Relaxed structures from a DFT study of S on As's site at the Ga core of the perfect 60° dislocation in GaAs (F-43m)

They can include metastable forms and reference structures, such as a clean host or a free molecule. Learned potentials proposed many of the starting structures, and made any amorphous part.

The defect in the dipole's cell (As287Ga288S, charge -1), relaxed in r2SCAN:
576
Lattice="18.9511 -19.7375 -0.8986 22.6495 19.7375 0.508 0 0 16.0337" pbc="T T T"
As 24.819 -0.425 -0.223
As 23.012 -3.705 0.017
Ga 18.334 -2.88 0.003
Ga 25.314 -2.857 0.031
Ga 23.18 -6.168 0.144
As 16.1 -3.756 0.089
As 20.647 -16.856 0.207
Ga 23.026 -16.022 0.206
As 23.19 -13.554 0.236
As 25.608 -10.267 0.232
Ga 20.923 -9.452 0.223
As 20.873 -6.991 0.165
As 27.96 -6.907 0.208
Ga 16.265 -6.198 0.225
As 30.342 -3.406 0.179
Ga 16.099 -16.044 0.256
As 16.265 -13.588 0.323
Ga 25.553 -12.76 0.252
Ga 18.569 -12.745 0.263
As 18.619 -10.288 0.267
Ga 27.953 -9.429 0.271
Ga 30.3 -5.971 0.263
Ga 14.064 -9.489 0.386
As 14.011 -7.064 0.391
Ga 11.649 -3.021 0.417
As 11.144 -0.645 0.387
As 11.782 -10.298 0.512
Ga 32.9 -2.693 0.469
Ga 9.477 -6.372 0.623
As 33.411 -0.263 0.581
Ga 35.854 0.443 0.631
As 7.164 -7.051 0.729
As 9.475 -3.988 0.745
As 40.444 -0.437 0.653
As 36.435 2.862 0.82
Ga 5.178 -2.856 0.877
Ga 1.209 0.445 1.044
Ga 32.137 3.95 0.988
Ga 34.436 7.03 0.955
As 5.721 -0.439 1.071
Ga 8.143 0.331 1.068
As 8.826 2.747 1.139
As 32.125 6.344 1.062
As 29.884 3.156 1.225
Ga 29.817 10.277 1.172
Ga 11.358 3.455 1.268
As 11.316 6.009 1.252
Ga 13.651 6.932 1.33
Ga 27.554 7.103 1.287
As 13.658 9.455 1.275
As 27.516 9.518 1.286
Ga 16.005 10.277 1.348
As 16.069 12.764 1.344
Ga 25.45 3.731 1.439
As 18.406 6.153 1.416
As 25.315 6.182 1.371
Ga 20.713 6.983 1.418
As 20.672 9.443 1.383
Ga 22.978 10.279 1.362
As 23.033 12.736 1.382
Ga 18.43 13.56 1.392
Ga 25.335 13.592 1.35
As 18.632 16.021 1.446
As 25.511 16.044 1.42
As 16.253 2.838 1.471
As 23.209 2.864 1.528
Ga 18.556 3.688 1.505
Ga 21.005 16.865 1.459
As 14.446 -0.543 1.55
As 28.278 -0.353 1.745
Ga 16.674 0.388 1.678
As 21.368 -0.438 1.76
Ga 23.626 0.427 1.75
As 19.519 -3.715 2.029
Ga 21.794 -2.878 1.994
Ga 30.27 0.919 2.02
As 26.604 -3.649 2.07
Ga 14.933 -2.93 2.075
Ga 28.952 -2.762 2.115
As 17.188 -16.883 2.248
Ga 19.526 -16.023 2.216
Ga 22.034 -12.733 2.24
As 22.091 -10.266 2.23
Ga 24.421 -9.449 2.226
As 17.42 -7.016 2.229
As 24.388 -6.973 2.164
Ga 19.697 -6.171 2.162
Ga 26.715 -6.129 2.189
As 19.704 -13.564 2.26
Ga 15.171 -12.738 2.344
As 29.119 -10.308 2.294
Ga 17.479 -9.463 2.277
As 31.477 -6.87 2.301
As 15.196 -10.301 2.375
Ga 12.87 -6.27 2.413
Ga 33.86 -6.109 2.439
As 12.752 -3.856 2.401
Ga 10.639 -9.529 2.541
As 34.023 -3.627 2.476
As 10.614 -7.128 2.6
Ga 36.458 -2.853 2.55
As 36.95 -0.421 2.63
Ga 39.342 0.42 2.65
Ga 32.573 0.712 2.711
Ga 6.078 -6.21 2.76
Ga 8.466 -3.096 2.793
As 6.164 -3.777 2.856
Ga 35.446 3.776 2.855
As 35.531 6.202 2.942
As 2.291 -0.411 3.036
As 33.157 3.074 2.977
As 9.055 -0.727 3.095
Ga 4.663 0.44 3.072
As 5.21 2.869 3.105
Ga 7.656 3.625 3.138
Ga 30.998 7.102 3.098
As 7.761 6.118 3.162
Ga 10.14 6.899 3.235
As 30.966 9.508 3.153
As 12.668 2.708 3.312
Ga 28.77 3.92 3.258
As 28.711 6.326 3.269
Ga 12.488 10.334 3.256
Ga 26.395 10.31 3.309
As 26.427 12.746 3.341
Ga 13.147 0.235 3.431
Ga 14.987 3.64 3.43
As 14.877 6.128 3.359
As 21.885 6.16 3.429
Ga 17.207 6.968 3.404
Ga 24.168 7 3.381
As 17.181 9.443 3.361
As 24.116 9.452 3.36
Ga 19.511 10.263 3.384
As 19.577 12.727 3.393
Ga 21.906 13.563 3.394
Ga 24.441 16.895 3.437
As 19.769 2.859 3.536
As 26.604 2.919 3.454
Ga 22.045 3.704 3.52
As 22.109 16.021 3.451
As 17.903 -0.443 3.728
Ga 20.165 0.413 3.726
Ga 27.057 0.504 3.724
As 24.833 -0.427 3.794
As 23.018 -3.704 4.026
Ga 18.336 -2.879 4.011
Ga 25.325 -2.864 4.034
As 16.101 -3.755 4.097
As 20.646 -16.855 4.21
Ga 23.025 -16.022 4.211
As 23.189 -13.554 4.243
As 25.607 -10.269 4.24
Ga 20.924 -9.452 4.232
As 20.873 -6.99 4.174
As 27.96 -6.911 4.217
Ga 16.266 -6.197 4.234
Ga 23.18 -6.168 4.153
As 30.343 -3.423 4.19
Ga 16.113 -16.04 4.271
As 16.27 -13.585 4.334
Ga 25.553 -12.761 4.26
Ga 18.573 -12.743 4.273
As 18.621 -10.286 4.276
Ga 27.953 -9.43 4.28
Ga 30.303 -5.976 4.277
Ga 14.065 -9.488 4.396
As 14.012 -7.063 4.4
Ga 11.648 -3.023 4.426
As 11.142 -0.647 4.397
As 11.782 -10.297 4.523
Ga 32.899 -2.729 4.478
Ga 9.476 -6.375 4.632
As 40.449 -0.435 4.635
As 7.164 -7.056 4.739
As 33.522 -0.314 4.677
Ga 35.931 0.441 4.667
As 9.474 -3.991 4.754
As 36.451 2.868 4.843
Ga 5.177 -2.854 4.884
Ga 1.212 0.445 5.038
Ga 32.134 3.949 5.032
Ga 34.437 7.031 4.972
As 5.719 -0.437 5.08
Ga 8.142 0.332 5.076
As 8.825 2.747 5.148
As 32.127 6.344 5.081
Ga 29.816 10.27 5.183
As 29.891 3.123 5.254
Ga 11.357 3.456 5.276
As 11.315 6.009 5.261
Ga 13.65 6.932 5.338
Ga 27.573 7.059 5.304
As 13.656 9.455 5.284
As 27.524 9.486 5.294
As 16.069 12.759 5.346
As 18.405 6.153 5.423
As 25.318 6.183 5.385
Ga 20.712 6.983 5.424
As 20.67 9.444 5.39
Ga 16.004 10.274 5.353
Ga 22.976 10.279 5.368
As 23.031 12.737 5.39
Ga 18.43 13.559 5.395
Ga 25.332 13.599 5.354
As 18.635 16.021 5.443
As 25.509 16.049 5.427
As 16.252 2.838 5.479
As 23.223 2.862 5.54
Ga 18.555 3.688 5.512
Ga 25.465 3.737 5.463
Ga 21.008 16.866 5.461
As 14.448 -0.543 5.557
Ga 16.676 0.388 5.683
As 21.375 -0.437 5.77
As 28.289 -0.351 5.793
Ga 23.637 0.424 5.765
As 19.52 -3.715 6.037
Ga 21.796 -2.879 6.001
As 26.61 -3.649 6.078
Ga 14.933 -2.93 6.083
Ga 28.961 -2.758 6.132
Ga 30.3 0.889 6.09
Ga 19.538 -16.021 6.225
Ga 22.038 -12.732 6.249
As 22.092 -10.266 6.238
Ga 24.422 -9.448 6.235
As 17.419 -7.015 6.238
As 24.39 -6.973 6.172
Ga 19.696 -6.171 6.17
Ga 26.717 -6.127 6.198
As 17.206 -16.88 6.258
As 19.709 -13.562 6.269
As 29.118 -10.31 6.304
Ga 17.479 -9.463 6.286
As 31.477 -6.876 6.314
Ga 15.173 -12.737 6.356
As 15.196 -10.301 6.385
Ga 12.87 -6.271 6.423
Ga 33.862 -6.126 6.444
As 12.752 -3.856 6.409
As 34.037 -3.652 6.478
Ga 10.637 -9.531 6.552
As 10.614 -7.13 6.609
Ga 36.475 -2.864 6.556
As 37.038 -0.44 6.633
Ga 39.397 0.42 6.651
Ga 32.616 0.714 6.744
Ga 6.077 -6.207 6.765
Ga 8.465 -3.094 6.8
As 6.163 -3.774 6.863
Ga 35.447 3.778 6.876
As 2.281 -0.408 7.043
As 33.158 3.078 7.014
As 35.533 6.203 6.957
As 9.054 -0.726 7.104
Ga 4.656 0.44 7.079
As 5.207 2.869 7.112
Ga 7.654 3.624 7.146
Ga 30.994 7.097 7.119
As 7.76 6.117 7.171
Ga 10.138 6.898 7.244
As 30.964 9.503 7.165
As 12.668 2.709 7.32
As 28.725 6.276 7.292
Ga 12.487 10.332 7.267
Ga 26.392 10.319 7.299
As 26.425 12.753 7.34
Ga 13.148 0.237 7.438
Ga 14.987 3.642 7.438
Ga 28.819 3.851 7.36
As 14.876 6.131 7.368
As 21.882 6.161 7.434
Ga 17.206 6.97 7.412
Ga 24.164 7.004 7.388
As 17.179 9.446 7.37
As 24.114 9.456 7.365
Ga 19.51 10.266 7.392
As 19.574 12.731 7.4
Ga 21.904 13.566 7.401
Ga 24.439 16.897 7.445
As 19.768 2.86 7.541
As 26.617 2.908 7.474
Ga 22.044 3.704 7.522
As 22.106 16.025 7.458
As 17.9 -0.445 7.734
Ga 20.16 0.412 7.729
As 24.849 -0.425 7.812
Ga 27.087 0.494 7.782
As 23.016 -3.705 8.032
Ga 18.335 -2.88 8.019
Ga 25.323 -2.865 8.039
As 16.1 -3.757 8.105
As 20.649 -16.855 8.223
Ga 23.027 -16.022 8.222
As 25.608 -10.269 8.249
Ga 20.925 -9.452 8.24
As 20.873 -6.991 8.182
As 27.961 -6.91 8.226
Ga 16.264 -6.199 8.242
Ga 23.179 -6.169 8.16
As 30.349 -3.416 8.207
Ga 16.121 -16.04 8.28
As 16.275 -13.584 8.343
As 23.19 -13.555 8.253
Ga 25.554 -12.76 8.269
Ga 18.576 -12.743 8.282
As 18.622 -10.286 8.285
Ga 27.954 -9.428 8.289
Ga 30.304 -5.965 8.287
Ga 14.06 -9.493 8.405
As 14.01 -7.067 8.409
Ga 11.648 -3.02 8.434
As 11.143 -0.644 8.404
As 11.777 -10.308 8.532
Ga 32.923 -2.747 8.475
Ga 9.476 -6.371 8.64
As 33.651 -0.366 8.619
As 7.163 -7.049 8.745
As 40.454 -0.435 8.659
Ga 36.01 0.429 8.65
As 9.474 -3.988 8.762
Ga 5.175 -2.853 8.893
As 36.467 2.865 8.852
Ga 34.423 7.017 8.987
As 5.715 -0.436 9.088
Ga 8.139 0.333 9.084
Ga 1.214 0.445 9.055
Ga 32.078 3.91 9.073
As 32.114 6.315 9.096
As 8.824 2.748 9.156
Ga 29.814 10.279 9.188
Ga 11.357 3.456 9.285
As 11.315 6.01 9.27
Ga 13.65 6.935 9.349
Ga 27.557 7.097 9.279
As 13.655 9.459 9.297
As 27.515 9.514 9.285
As 29.894 2.959 9.357
As 18.405 6.155 9.431
As 25.315 6.186 9.387
Ga 20.712 6.984 9.431
As 20.67 9.446 9.397
Ga 16.004 10.276 9.365
Ga 22.976 10.282 9.375
As 23.03 12.74 9.397
As 16.067 12.761 9.362
Ga 18.429 13.558 9.407
Ga 25.332 13.596 9.361
As 25.507 16.048 9.435
As 16.252 2.839 9.486
As 23.214 2.866 9.543
Ga 18.555 3.689 9.518
Ga 25.458 3.735 9.463
As 18.637 16.02 9.458
Ga 21.01 16.867 9.473
As 14.447 -0.543 9.564
Ga 16.675 0.389 9.689
As 21.363 -0.439 9.774
As 28.323 -0.355 9.846
Ga 23.618 0.427 9.758
As 19.519 -3.716 10.045
Ga 21.794 -2.88 10.005
As 26.596 -3.662 10.083
Ga 14.934 -2.929 10.091
Ga 28.933 -2.75 10.134
Ga 19.536 -16.023 10.237
As 22.09 -10.269 10.247
Ga 24.419 -9.453 10.243
As 17.42 -7.016 10.247
As 24.383 -6.98 10.18
Ga 19.697 -6.171 10.178
Ga 26.707 -6.134 10.205
As 17.204 -16.882 10.272
As 19.708 -13.564 10.279
Ga 22.036 -12.734 10.258
As 29.119 -10.305 10.314
Ga 17.479 -9.463 10.294
As 31.474 -6.857 10.33
Ga 15.174 -12.737 10.363
As 15.197 -10.301 10.393
Ga 12.871 -6.268 10.43
As 12.753 -3.854 10.417
Ga 33.862 -6.115 10.462
As 34.037 -3.641 10.5
Ga 10.638 -9.524 10.558
As 10.616 -7.125 10.616
Ga 36.474 -2.858 10.568
Ga 32.685 0.637 10.609
Ga 30.314 0.751 10.621
As 37.024 -0.436 10.669
Ga 39.385 0.417 10.676
Ga 6.076 -6.206 10.774
Ga 8.465 -3.094 10.809
As 6.163 -3.773 10.872
Ga 35.443 3.774 10.883
As 33.174 3.03 11.007
As 35.537 6.199 10.963
As 9.054 -0.725 11.111
As 2.282 -0.409 11.058
Ga 4.657 0.44 11.091
As 5.208 2.869 11.123
Ga 30.983 7.113 11.114
Ga 7.655 3.626 11.155
As 7.761 6.119 11.18
As 30.965 9.517 11.169
As 12.668 2.709 11.328
Ga 28.792 3.976 11.264
As 28.688 6.369 11.276
Ga 10.139 6.901 11.254
Ga 12.485 10.343 11.281
Ga 26.393 10.315 11.309
As 26.425 12.751 11.349
Ga 13.148 0.237 11.446
Ga 14.988 3.642 11.446
As 14.878 6.129 11.376
As 21.883 6.162 11.441
Ga 17.207 6.97 11.421
Ga 24.165 7.006 11.392
As 17.181 9.447 11.38
As 24.113 9.457 11.373
Ga 19.511 10.266 11.401
As 19.575 12.731 11.411
Ga 21.905 13.567 11.411
As 19.763 2.86 11.549
As 26.623 2.934 11.472
Ga 22.038 3.706 11.527
As 22.105 16.025 11.471
Ga 24.438 16.896 11.455
As 17.897 -0.445 11.742
Ga 20.156 0.413 11.736
Ga 26.982 0.493 11.688
As 24.779 -0.433 11.83
As 23.01 -3.709 12.042
Ga 18.334 -2.88 12.027
Ga 25.312 -2.862 12.034
As 16.1 -3.756 12.114
As 20.649 -16.856 12.234
Ga 23.026 -16.022 12.232
Ga 20.924 -9.453 12.249
As 20.872 -6.992 12.191
As 27.963 -6.9 12.232
Ga 23.178 -6.17 12.168
As 30.354 -3.359 12.202
Ga 16.114 -16.043 12.291
As 23.191 -13.554 12.262
Ga 25.554 -12.758 12.279
Ga 18.573 -12.744 12.291
As 18.62 -10.287 12.293
As 25.609 -10.266 12.258
Ga 27.955 -9.424 12.299
Ga 16.265 -6.198 12.251
Ga 30.299 -5.939 12.306
As 16.272 -13.587 12.351
Ga 14.062 -9.49 12.413
As 14.01 -7.065 12.417
Ga 11.648 -3.019 12.442
As 11.142 -0.644 12.411
As 11.779 -10.3 12.538
Ga 32.953 -2.674 12.492
Ga 9.476 -6.371 12.648
As 40.445 -0.435 12.681
As 33.582 -0.288 12.678
Ga 35.951 0.425 12.682
As 7.163 -7.048 12.754
As 9.474 -3.987 12.77
Ga 5.176 -2.854 12.902
As 36.462 2.856 12.858
Ga 32.098 3.933 13.037
Ga 34.425 7.028 12.985
As 5.717 -0.437 13.098
Ga 8.14 0.332 13.093
Ga 1.209 0.444 13.07
As 32.116 6.333 13.086
Ga 30.215 0.787 13.176
As 8.825 2.748 13.165
Ga 29.814 10.28 13.197
As 29.823 3.196 13.286
Ga 11.358 3.456 13.293
As 11.316 6.01 13.278
Ga 27.552 7.103 13.304
As 13.658 9.456 13.302
As 27.514 9.518 13.306
As 18.406 6.154 13.44
As 25.311 6.189 13.397
Ga 13.651 6.933 13.356
Ga 20.713 6.984 13.44
As 20.671 9.445 13.407
Ga 16.006 10.278 13.375
Ga 22.977 10.281 13.385
As 23.031 12.739 13.407
As 16.068 12.764 13.373
Ga 18.43 13.561 13.418
Ga 25.334 13.595 13.371
As 25.508 16.047 13.444
As 16.252 2.838 13.495
Ga 18.554 3.689 13.528
Ga 25.446 3.74 13.45
As 18.632 16.023 13.473
Ga 21.005 16.867 13.486
As 14.447 -0.543 13.573
As 23.205 2.869 13.553
Ga 16.675 0.388 13.699
As 21.345 -0.442 13.789
S 28.167 -0.313 13.822
Ga 23.59 0.432 13.785
Ga 21.79 -2.881 14.016
As 19.515 -3.719 14.054
As 26.598 -3.616 14.092
Ga 14.933 -2.93 14.1
Ga 28.946 -2.757 14.139
Ga 19.534 -16.021 14.246
As 24.397 -6.959 14.189
Ga 19.693 -6.175 14.187
Ga 26.729 -6.112 14.213
As 17.201 -16.883 14.28
As 19.71 -13.561 14.287
Ga 22.039 -12.729 14.266
As 22.096 -10.261 14.255
As 29.12 -10.308 14.32
Ga 17.473 -9.469 14.302
Ga 24.427 -9.44 14.251
As 17.416 -7.02 14.255
As 31.479 -6.868 14.328
Ga 15.157 -12.751 14.367
As 15.19 -10.311 14.4
Ga 12.871 -6.268 14.438
As 12.752 -3.854 14.425
Ga 33.861 -6.107 14.47
As 34.027 -3.629 14.514
Ga 10.637 -9.526 14.566
As 10.614 -7.126 14.625
Ga 36.462 -2.855 14.583
Ga 32.276 0.658 14.6
As 36.993 -0.43 14.69
Ga 39.365 0.418 14.696
Ga 6.078 -6.206 14.784
Ga 8.466 -3.094 14.817
As 6.164 -3.774 14.881
Ga 35.393 3.742 14.868
As 33.108 2.988 14.99
As 35.516 6.177 14.963
As 9.056 -0.726 15.119
As 2.283 -0.412 15.068
Ga 4.658 0.439 15.101
As 5.208 2.868 15.132
Ga 30.989 7.107 15.117
Ga 7.655 3.624 15.164
As 7.761 6.118 15.189
As 30.964 9.512 15.176
As 12.669 2.709 15.337
Ga 28.754 3.957 15.288
As 28.694 6.357 15.303
Ga 10.14 6.898 15.261
Ga 12.488 10.336 15.283
Ga 26.391 10.32 15.325
As 14.879 6.129 15.384
Ga 17.208 6.969 15.43
Ga 24.163 7.005 15.404
As 17.182 9.446 15.388
As 24.114 9.456 15.384
Ga 19.513 10.265 15.41
As 19.577 12.73 15.42
As 26.426 12.753 15.362
Ga 21.906 13.565 15.421
Ga 13.15 0.237 15.455
As 26.601 2.925 15.466
Ga 14.988 3.641 15.455
Ga 22.038 3.708 15.54
As 21.881 6.163 15.453
As 22.106 16.023 15.48
Ga 24.44 16.893 15.465
As 19.764 2.86 15.56
Ga 27.039 0.513 15.744
As 17.893 -0.445 15.755
Ga 20.151 0.413 15.754
